Relaxed structures: P4/mmm FePd(100) on R-3c LaAlO3(10-14)

4 cells of FePd(100) on 1 of LaAlO3(10-14), with [010] along [1-210]; the film is strained by +1.6% and −0.9% in the plane and −0.3% along its normal. The learned potential PET-MAD placed the film on the substrate, for up to three pairs of terminations. DFT then relaxed up to 6 Å on each side of the interface, with the rest of the substrate held and the rest of the film rigid, and the same atoms of each slab alone.

The interface (14 Al, 20 Fe, 14 La, 42 O and 20 Pd atoms), relaxed in r2SCAN+rVV10:
110
Lattice="5.3496 0 0 0 7.5583 0 0 0 44.8" pbc="T T F"
O 1.676 3.75 6.53
O 3.669 7.53 6.532
O 0.037 1.844 7.504
La 2.666 1.843 7.48
La 2.683 5.625 7.48
O 5.315 5.625 7.502
Al 0.211 3.741 7.621
Al 5.137 7.52 7.622
O 3.907 3.704 8.631
O 1.441 7.483 8.636
O 4.159 0.001 9.132
O 1.188 3.781 9.13
La 0.007 1.851 10.235
O 2.598 1.855 10.208
Al 2.676 3.744 10.213
O 2.753 5.633 10.209
La 5.341 5.63 10.235
Al 2.672 7.523 10.214
O 4.128 3.674 11.427
O 1.222 7.453 11.428
O 3.88 0.045 11.695
O 1.469 3.824 11.695
O 0.15 1.861 12.889
La 2.675 1.861 12.889
Al 0 3.75 12.889
La 2.675 5.64 12.889
O 5.199 5.64 12.889
Al 0 7.53 12.889
O 3.937 3.647 14.149
O 1.413 7.427 14.149
O 4.087 0.081 14.299
O 1.262 3.861 14.299
La 0 1.868 15.559
O 2.524 1.868 15.559
Al 2.675 3.758 15.559
La 0 5.647 15.559
O 2.825 5.647 15.559
Al 2.675 7.537 15.559
O 4.087 3.655 16.819
O 1.262 7.434 16.819
O 3.937 0.089 16.969
O 1.413 3.868 16.969
O 0.15 1.875 18.228
La 2.675 1.875 18.228
Al 0 3.765 18.228
La 2.675 5.654 18.228
O 5.199 5.654 18.228
Al 0 7.544 18.228
O 3.898 3.686 19.449
O 1.451 7.464 19.449
O 4.121 0.068 19.693
O 1.228 3.848 19.692
La 0.005 1.888 20.892
O 2.584 1.885 20.913
Al 2.686 3.773 20.913
O 2.766 5.664 20.914
La 5.344 5.667 20.892
Al 2.663 7.552 20.913
O 4.146 3.726 22.064
O 1.202 7.505 22.064
O 3.85 0.044 22.454
O 1.499 3.823 22.453
O 0.054 1.891 23.485
Al 5.275 3.777 23.494
O 5.294 5.67 23.485
Al 0.074 7.556 23.494
La 2.663 1.895 23.642
La 2.686 5.674 23.641
O 3.863 3.761 24.717
O 1.486 7.54 24.717
Fe 0.035 3.776 26.241
Fe 5.311 7.555 26.24
Fe 2.675 3.776 26.331
Fe 2.67 7.555 26.331
Pd 1.335 1.912 27.437
Pd 4.012 1.858 27.437
Pd 1.334 5.637 27.437
Pd 4.011 5.692 27.436
Fe 2.672 3.775 28.821
Fe 5.338 3.775 28.797
Fe 0.007 7.554 28.798
Fe 2.673 7.554 28.822
Pd 1.333 1.885 30.148
Pd 4.012 1.886 30.148
Pd 1.333 5.665 30.148
Pd 4.012 5.663 30.147
Fe 2.672 3.775 31.482
Fe 5.347 3.775 31.482
Fe 2.672 7.554 31.482
Fe 5.347 7.554 31.482
Pd 1.335 1.885 32.827
Pd 4.01 1.885 32.827
Pd 1.335 5.664 32.827
Pd 4.01 5.664 32.827
Fe 2.672 3.775 34.173
Fe 5.347 3.775 34.173
Fe 2.672 7.554 34.173
Fe 5.347 7.554 34.173
Pd 1.335 1.885 35.518
Pd 4.01 1.885 35.518
Pd 1.335 5.664 35.518
Pd 4.01 5.664 35.518
Fe 2.672 3.775 36.863
Fe 5.347 3.775 36.863
Fe 2.672 7.554 36.863
Fe 5.347 7.554 36.863
Pd 1.335 1.885 38.209
Pd 4.01 1.885 38.209
Pd 1.335 5.664 38.209
Pd 4.01 5.664 38.209

The strained slab of P4/mmm FePd(100) alone (20 Fe and 20 Pd atoms), relaxed in r2SCAN+rVV10:
40
Lattice="5.3496 0 0 0 7.5583 0 0 0 25.6" pbc="T T F"
Fe 2.668 3.767 6.975
Fe 5.343 3.767 6.975
Fe 2.668 7.546 6.975
Fe 5.343 7.546 6.975
Pd 1.331 1.878 8.035
Pd 4.006 1.878 8.035
Pd 1.331 5.657 8.035
Pd 4.006 5.657 8.035
Fe 2.669 3.767 9.425
Fe 5.344 3.767 9.425
Fe 2.669 7.546 9.425
Fe 5.344 7.546 9.425
Pd 1.332 1.878 10.776
Pd 4.007 1.878 10.776
Pd 1.332 5.657 10.776
Pd 4.007 5.657 10.776
Fe 2.67 3.767 12.127
Fe 5.344 3.767 12.127
Fe 2.67 7.546 12.127
Fe 5.344 7.546 12.127
Pd 1.332 1.877 13.473
Pd 4.007 1.877 13.473
Pd 1.332 5.657 13.473
Pd 4.007 5.657 13.473
Fe 2.67 3.767 14.818
Fe 5.344 3.767 14.818
Fe 2.67 7.546 14.818
Fe 5.344 7.546 14.818
Pd 1.332 1.877 16.163
Pd 4.007 1.877 16.163
Pd 1.332 5.657 16.163
Pd 4.007 5.657 16.163
Fe 2.67 3.767 17.509
Fe 5.344 3.767 17.509
Fe 2.67 7.546 17.509
Fe 5.344 7.546 17.509
Pd 1.332 1.877 18.854
Pd 4.007 1.877 18.854
Pd 1.332 5.657 18.854
Pd 4.007 5.657 18.854

The interface (14 Al, 20 Fe, 14 La, 42 O and 20 Pd atoms), relaxed in r2SCAN+rVV10:
110
Lattice="5.3496 0 0 0 7.5583 0 0 0 44.8" pbc="T T F"
O 4.331 3.742 6.518
O 4.316 7.544 6.561
O 2.484 1.871 7.425
La 5.292 1.87 7.519
O 2.603 5.635 7.485
La 5.268 5.641 7.483
Al 2.841 3.738 7.608
Al 2.821 7.549 7.63
O 1.249 7.492 8.707
O 1.307 3.794 8.783
O 3.935 3.668 9.034
O 3.873 0.053 9.101
O 0.126 1.863 10.243
Al 5.344 3.751 10.224
La 2.647 5.626 10.222
O 5.26 5.645 10.204
Al 0.007 7.535 10.223
La 2.646 1.879 10.268
O 1.434 7.44 11.465
O 4.011 3.67 11.578
O 1.331 3.849 11.568
O 4.123 0.06 11.686
La 0 1.868 12.899
O 2.524 1.868 12.899
Al 2.675 3.758 12.899
La 0 5.647 12.899
O 2.825 5.647 12.899
Al 2.675 7.537 12.899
O 4.087 3.655 14.159
O 1.262 7.434 14.159
O 3.937 0.089 14.309
O 1.413 3.868 14.309
O 0.15 1.875 15.569
La 2.675 1.875 15.569
Al 0 3.765 15.569
La 2.675 5.654 15.569
O 5.199 5.654 15.569
Al 0 7.544 15.569
O 3.937 3.662 16.828
O 1.413 7.441 16.828
O 4.087 0.096 16.979
O 1.262 3.875 16.979
La 0 1.882 18.238
O 2.524 1.882 18.238
Al 2.675 3.772 18.238
La 0 5.662 18.238
O 2.825 5.662 18.238
Al 2.675 7.551 18.238
O 4.112 3.681 19.474
O 3.988 0.09 19.595
O 1.317 7.461 19.564
O 1.437 3.866 19.684
O 0.134 1.889 20.919
La 2.671 1.881 20.892
Al 5.349 3.779 20.92
La 2.672 5.68 20.92
O 5.251 5.664 20.915
Al 5.34 7.554 20.918
O 3.902 3.705 22.098
O 3.994 0.075 22.191
O 1.283 7.488 22.337
O 1.192 3.847 22.43
Al 2.748 0.007 23.51
O 2.551 1.89 23.497
Al 2.734 3.773 23.5
O 2.721 5.668 23.49
La 0.001 1.884 23.617
La 5.33 5.68 23.664
O 4.139 3.746 24.737
O 4.108 0.037 24.785
Fe 0.03 0.008 26.346
Fe 2.672 0.004 26.263
Fe 0.035 3.774 26.334
Fe 2.684 3.779 26.254
Pd 1.368 1.896 27.413
Pd 1.367 5.666 27.404
Pd 4.042 1.897 27.506
Pd 4.044 5.665 27.492
Fe 0.042 0.001 28.826
Fe 2.717 -0.001 28.791
Fe 0.045 3.782 28.833
Fe 2.709 3.783 28.808
Pd 1.39 1.889 30.146
Pd 1.389 5.673 30.145
Pd 4.062 1.888 30.18
Pd 4.061 5.674 30.176
Fe 0.054 0.002 31.494
Fe 2.729 0.002 31.494
Fe 0.054 3.781 31.494
Fe 2.729 3.781 31.494
Pd 1.392 1.891 32.84
Pd 4.066 1.891 32.84
Pd 1.392 5.671 32.84
Pd 4.066 5.671 32.84
Fe 0.054 0.002 34.185
Fe 2.729 0.002 34.185
Fe 0.054 3.781 34.185
Fe 2.729 3.781 34.185
Pd 1.392 1.891 35.531
Pd 4.066 1.891 35.531
Pd 1.392 5.671 35.531
Pd 4.066 5.671 35.531
Fe 0.054 0.002 36.876
Fe 2.729 0.002 36.876
Fe 0.054 3.781 36.876
Fe 2.729 3.781 36.876
Pd 1.392 1.891 38.221
Pd 4.066 1.891 38.221
Pd 1.392 5.671 38.221
Pd 4.066 5.671 38.221

The interface (14 Al, 20 Fe, 14 La, 42 O and 20 Pd atoms), relaxed in r2SCAN+rVV10:
110
Lattice="5.3496 0 0 0 7.5583 0 0 0 44.8" pbc="T T F"
O 3.652 3.746 6.52
O 1.693 7.523 6.518
O 0.055 1.879 7.481
La 2.665 1.887 7.485
La 2.684 5.663 7.484
O 5.296 5.656 7.483
Al 5.129 3.759 7.605
Al 0.22 7.539 7.604
O 3.93 0.034 8.662
O 1.417 3.813 8.668
O 4.14 3.696 9.094
O 1.208 7.476 9.093
La 0.002 1.863 10.233
O 2.571 1.865 10.211
Al 2.689 3.753 10.217
O 2.78 5.645 10.209
La 5.347 5.641 10.234
Al 2.66 7.532 10.216
O 4.055 0.058 11.506
O 1.296 3.838 11.509
O 3.959 3.661 11.616
O 1.392 7.439 11.618
O 0.15 1.861 12.891
La 2.675 1.861 12.891
Al 0 3.75 12.891
La 2.675 5.64 12.891
O 5.199 5.64 12.891
Al 0 7.53 12.891
O 3.937 3.647 14.151
O 1.413 7.427 14.151
O 4.087 0.081 14.301
O 1.262 3.861 14.301
La 0 1.868 15.561
O 2.524 1.868 15.561
Al 2.675 3.758 15.561
La 0 5.647 15.561
O 2.825 5.647 15.561
Al 2.675 7.537 15.561
O 4.087 3.655 16.821
O 1.262 7.434 16.821
O 3.937 0.089 16.971
O 1.413 3.868 16.971
O 0.15 1.875 18.231
La 2.675 1.875 18.231
Al 0 3.765 18.231
La 2.675 5.654 18.231
O 5.199 5.654 18.231
Al 0 7.544 18.231
O 4.001 0.084 19.55
O 4.025 3.67 19.596
O 1.348 3.864 19.55
O 1.325 7.449 19.596
O 2.553 1.871 20.912
La 5.348 1.877 20.899
Al 2.648 3.763 20.911
O 2.795 5.65 20.913
La 0 5.657 20.899
Al 2.7 7.542 20.911
O 4.093 0.054 22.125
O 1.254 3.832 22.124
O 3.9 3.689 22.398
O 1.447 7.469 22.398
O 0.082 1.865 23.491
Al 0.082 3.761 23.505
O 5.265 5.646 23.491
Al 5.265 7.54 23.506
La 2.658 1.863 23.635
La 2.688 5.641 23.635
O 3.864 0.005 24.744
O 1.482 3.785 24.744
Fe 5.315 3.762 26.246
Fe 0.024 7.541 26.247
Fe 2.687 3.762 26.332
Fe 2.652 7.541 26.331
Pd 1.331 1.851 27.445
Pd 4.008 1.897 27.447
Pd 4.007 5.63 27.445
Pd 1.33 5.676 27.447
Fe 0.002 3.763 28.801
Fe 2.663 3.763 28.824
Fe 2.673 7.542 28.823
Fe 5.335 7.542 28.801
Pd 1.328 1.873 30.156
Pd 4.006 1.875 30.157
Pd 1.328 5.654 30.157
Pd 4.006 5.652 30.156
Fe 2.667 3.763 31.491
Fe 5.341 3.763 31.491
Fe 2.667 7.543 31.491
Fe 5.341 7.543 31.491
Pd 1.329 1.874 32.836
Pd 4.004 1.874 32.836
Pd 1.329 5.653 32.836
Pd 4.004 5.653 32.836
Fe 2.667 3.763 34.182
Fe 5.341 3.763 34.182
Fe 2.667 7.543 34.182
Fe 5.341 7.543 34.182
Pd 1.329 1.874 35.527
Pd 4.004 1.874 35.527
Pd 1.329 5.653 35.527
Pd 4.004 5.653 35.527
Fe 2.667 3.763 36.872
Fe 5.341 3.763 36.872
Fe 2.667 7.543 36.872
Fe 5.341 7.543 36.872
Pd 1.329 1.874 38.218
Pd 4.004 1.874 38.218
Pd 1.329 5.653 38.218
Pd 4.004 5.653 38.218
